Relaxed crystal structures

CuI (Cmcm), relaxed in optB86b-vdW:
{"group": "Cmcm", "cell": {"a": 4.014, "b": 14.033, "c": 4.045}, "sites": [["Cu", "4c", 0, 0.2489, 0.25], ["I", "4c", 0, 0.8739, 0.25]]}

SnO (Cmcm), relaxed in optB86b-vdW:
{"group": "Cmcm", "cell": {"a": 3.52, "b": 11.774, "c": 4.118}, "sites": [["Sn", "4c", 0, 0.8489, 0.25], ["O", "4c", 0, 0.2362, 0.25]]}

RbAu (Cmcm), relaxed in optB86b-vdW:
{"group": "Cmcm", "cell": {"a": 4.733, "b": 12.208, "c": 4.852}, "sites": [["Rb", "4c", 0, 0.1416, 0.25], ["Au", "4c", 0, 0.4323, 0.25]]}

InCl (Cmcm), relaxed in optB86b-vdW:
{"group": "Cmcm", "cell": {"a": 4.262, "b": 12.097, "c": 4.469}, "sites": [["In", "4c", 0, 0.1092, 0.25], ["Cl", "4c", 0, 0.3458, 0.25]]}

GaCl (Cmcm), relaxed in optB86b-vdW:
{"group": "Cmcm", "cell": {"a": 4.17, "b": 11.217, "c": 4.169}, "sites": [["Ga", "4c", 0, 0.1101, 0.25], ["Cl", "4c", 0, 0.3489, 0.25]]}

InF (Cmcm), relaxed in optB86b-vdW:
{"group": "Cmcm", "cell": {"a": 3.516, "b": 13.114, "c": 3.69}, "sites": [["In", "4c", 0, 0.1296, 0.25], ["F", "4c", 0, 0.3066, 0.25]]}
